Relaxed structures from a DFT study of NF2 adsorbed on bare Cu(111)

They can include metastable forms and reference structures, such as a clean host or a free molecule. Learned potentials proposed many of the starting structures, and made any amorphous part.

A slab (64 Cu, 2 F and 1 N atoms), relaxed in r2SCAN+rVV10 with the first 32 atoms held:
67
Lattice="10.07 0 0 -5.035 8.7209 0 0 0 23" pbc="T T F"
Cu 0 1.454 5
Cu 2.518 1.454 5
Cu 5.035 1.454 5
Cu 7.553 1.454 5
Cu -1.259 3.634 5
Cu 1.259 3.634 5
Cu 3.776 3.634 5
Cu 6.294 3.634 5
Cu -2.518 5.814 5
Cu 0 5.814 5
Cu 2.518 5.814 5
Cu 5.035 5.814 5
Cu -3.776 7.994 5
Cu -1.259 7.994 5
Cu 1.259 7.994 5
Cu 3.776 7.994 5
Cu 1.259 0.727 7.056
Cu 3.776 0.727 7.056
Cu 6.294 0.727 7.056
Cu 8.811 0.727 7.056
Cu 0 2.907 7.056
Cu 2.518 2.907 7.056
Cu 5.035 2.907 7.056
Cu 7.553 2.907 7.056
Cu -1.259 5.087 7.056
Cu 1.259 5.087 7.056
Cu 3.776 5.087 7.056
Cu 6.294 5.087 7.056
Cu -2.518 7.267 7.056
Cu 0 7.267 7.056
Cu 2.518 7.267 7.056
Cu 5.035 7.267 7.056
Cu 2.482 0.02 9.089
Cu 5.005 0.019 9.093
Cu 7.52 0.016 9.085
Cu 10.035 0.016 9.086
Cu 1.223 2.203 9.09
Cu 3.743 2.204 9.096
Cu 6.263 2.201 9.091
Cu 8.777 2.201 9.089
Cu -0.039 4.395 9.115
Cu 2.485 4.384 9.092
Cu 5.005 4.385 9.092
Cu 7.524 4.393 9.117
Cu -1.293 6.558 9.123
Cu 1.206 6.553 9.121
Cu 3.743 6.564 9.087
Cu 6.28 6.551 9.122
Cu -0.037 1.468 11.117
Cu 2.47 1.497 11.126
Cu 4.995 1.499 11.126
Cu 7.505 1.468 11.118
Cu -1.302 3.589 11.104
Cu 6.233 3.65 11.11
Cu 1.234 3.652 11.109
Cu 3.735 3.665 11.128
Cu 2.492 5.843 11.122
Cu 4.974 5.844 11.123
Cu -3.831 8.043 11.114
Cu 1.229 8.046 11.114
Cu 3.733 8.022 11.123
Cu -1.301 8.095 11.096
Cu -2.616 5.855 11.21
Cu 0.012 5.865 11.207
N -1.3 5.775 12.657
F -1.284 4.564 13.456
F -1.302 6.777 13.661

A slab (64 Cu, 2 F and 1 N atoms), relaxed in rev-vdW-DF2 with the first 32 atoms held:
67
Lattice="10.204 0 0 -5.102 8.8369 0 0 0 23.3059" pbc="T T F"
Cu 0 1.473 5.066
Cu 2.551 1.473 5.066
Cu 5.102 1.473 5.066
Cu 7.653 1.473 5.066
Cu -1.276 3.682 5.066
Cu 1.276 3.682 5.066
Cu 3.826 3.682 5.066
Cu 6.378 3.682 5.066
Cu -2.551 5.891 5.066
Cu 0 5.891 5.066
Cu 2.551 5.891 5.066
Cu 5.102 5.891 5.066
Cu -3.826 8.1 5.066
Cu -1.276 8.1 5.066
Cu 1.276 8.1 5.066
Cu 3.826 8.1 5.066
Cu 1.276 0.737 7.15
Cu 3.826 0.737 7.15
Cu 6.378 0.737 7.15
Cu 8.928 0.737 7.15
Cu 0 2.946 7.15
Cu 2.551 2.946 7.15
Cu 5.102 2.946 7.15
Cu 7.653 2.946 7.15
Cu -1.276 5.155 7.15
Cu 1.276 5.155 7.15
Cu 3.826 5.155 7.15
Cu 6.378 5.155 7.15
Cu -2.551 7.364 7.15
Cu 0 7.364 7.15
Cu 2.552 7.364 7.15
Cu 5.102 7.364 7.15
Cu 2.512 0.02 9.204
Cu 5.07 0.013 9.207
Cu 7.623 0.017 9.214
Cu 10.173 0.018 9.206
Cu 1.24 2.247 9.243
Cu 3.793 2.222 9.206
Cu 6.348 2.226 9.215
Cu 8.899 2.226 9.215
Cu -0.015 4.433 9.235
Cu 2.517 4.438 9.242
Cu 5.074 4.441 9.206
Cu 7.626 4.439 9.207
Cu -1.312 6.649 9.203
Cu 1.256 6.633 9.235
Cu 3.776 6.639 9.243
Cu 6.341 6.651 9.205
Cu 3.859 3.663 11.231
Cu -0.105 5.952 11.236
Cu -0.049 1.477 11.273
Cu 2.524 1.473 11.261
Cu 5.077 1.48 11.271
Cu 7.616 1.494 11.279
Cu -1.331 3.694 11.261
Cu 6.359 3.7 11.271
Cu -2.605 5.917 11.265
Cu 5.088 5.915 11.261
Cu -3.866 8.123 11.272
Cu -1.325 8.134 11.265
Cu 1.237 8.142 11.26
Cu 3.798 8.14 11.273
Cu 1.219 3.639 11.362
Cu 2.56 5.961 11.362
N 1.843 4.827 12.802
F 0.821 5.417 13.67
F 2.764 4.295 13.781

A slab (64 Cu, 2 F and 1 N atoms), relaxed in vdW-DF2 with the first 32 atoms held:
67
Lattice="10.6168 0 0 -5.3084 9.1944 0 0 0 24.2489" pbc="T T F"
Cu 0 1.533 5.271
Cu 2.655 1.533 5.271
Cu 5.308 1.533 5.271
Cu 7.963 1.533 5.271
Cu -1.327 3.831 5.271
Cu 1.327 3.831 5.271
Cu 3.981 3.831 5.271
Cu 6.636 3.831 5.271
Cu -2.655 6.13 5.271
Cu 0 6.13 5.271
Cu 2.655 6.13 5.271
Cu 5.308 6.13 5.271
Cu -3.981 8.428 5.271
Cu -1.327 8.428 5.271
Cu 1.327 8.428 5.271
Cu 3.981 8.428 5.271
Cu 1.327 0.766 7.439
Cu 3.981 0.766 7.439
Cu 6.636 0.766 7.439
Cu 9.289 0.766 7.439
Cu 0 3.065 7.439
Cu 2.655 3.065 7.439
Cu 5.308 3.065 7.439
Cu 7.963 3.065 7.439
Cu -1.327 5.363 7.439
Cu 1.327 5.363 7.439
Cu 3.981 5.363 7.439
Cu 6.636 5.363 7.439
Cu -2.655 7.662 7.439
Cu 0 7.662 7.439
Cu 2.655 7.662 7.439
Cu 5.308 7.662 7.439
Cu 2.66 0.001 9.587
Cu 7.953 0.01 9.563
Cu 10.615 0.001 9.553
Cu 1.312 2.327 9.607
Cu 3.966 2.334 9.606
Cu 6.626 2.304 9.565
Cu 9.276 2.301 9.563
Cu -2.657 4.629 9.588
Cu 0.017 4.603 9.63
Cu 2.644 4.603 9.58
Cu 5.27 4.593 9.606
Cu -3.979 6.891 9.587
Cu -1.326 6.895 9.611
Cu 1.331 6.878 9.63
Cu 3.949 6.894 9.607
Cu -0.029 9.181 9.587
Cu -0.059 1.503 11.71
Cu 2.612 1.493 11.708
Cu 7.938 1.546 11.744
Cu 5.318 1.553 11.708
Cu -1.386 3.781 11.697
Cu 6.622 3.812 11.708
Cu 0.034 6.11 11.729
Cu 5.321 6.186 11.708
Cu -4.028 8.455 11.696
Cu 1.341 8.504 11.697
Cu 3.977 8.493 11.71
Cu -2.746 6.066 11.787
Cu -1.318 8.539 11.787
Cu 1.163 3.682 11.939
Cu 4.048 3.792 11.858
Cu 2.701 6.346 11.939
N 2.583 4.638 12.84
F -1.339 6.903 13.164
F 2.663 4.592 14.347

The free adsorbate (2 F and 1 N atoms, net moment 1 μB), relaxed in rev-vdW-DF2:
3
pbc="F F F"
N -0.284 0.181 -0.454
F -0.493 0.5 0.862
F 0.778 -0.682 -0.408

The free adsorbate (2 F and 1 N atoms, net moment 1 μB), relaxed in vdW-DF2:
3
pbc="F F F"
N -0.291 0.186 -0.464
F -0.503 0.51 0.88
F 0.794 -0.696 -0.416
